Relaxed crystal structures

SiO2 (I-42d), relaxed in r2SCAN0:
{"group": "I-42d", "cell": {"a": 4.955, "c": 7.289}, "sites": [["Si", "4a", 0, 0, 0], ["O", "8d", 0.0915, 0.25, 0.125]]}

SiO2 (Fd-3m), relaxed in r2SCAN0:
{"group": "Fd-3m", "origin": 1, "cell": {"a": 7.364}, "sites": [["Si", "8a", 0, 0, 0], ["O", "16c", 0.125, 0.125, 0.125]]}

SiO2 (Ima2), relaxed in r2SCAN0:
{"group": "Ima2", "cell": {"a": 5.208, "b": 7.102, "c": 4.987}, "sites": [["Si", "4b", 0.25, 0.8757, 0], ["O", "4a", 0, 0, 0.9441], ["O", "4b", 0.25, 0.8039, 0.3048]]}

SiO2 (I4/mcm), relaxed in r2SCAN0:
{"group": "I4/mcm", "cell": {"a": 5.707, "c": 4.669}, "sites": [["Si", "4b", 0, 0.5, 0.25], ["O", "8h", 0.1436, 0.6436, 0]]}

SiS2 (I4/mcm), relaxed in r2SCAN0:
{"group": "I4/mcm", "cell": {"a": 7.875, "c": 5.559}, "sites": [["Si", "4b", 0, 0.5, 0.25], ["S", "8h", 0.1441, 0.6441, 0]]}

SiO2 (Pn-3m), relaxed in r2SCAN0:
{"group": "Pn-3m", "origin": 1, "cell": {"a": 3.753}, "sites": [["Si", "2a", 0, 0, 0], ["O", "4b", 0.25, 0.25, 0.25]]}
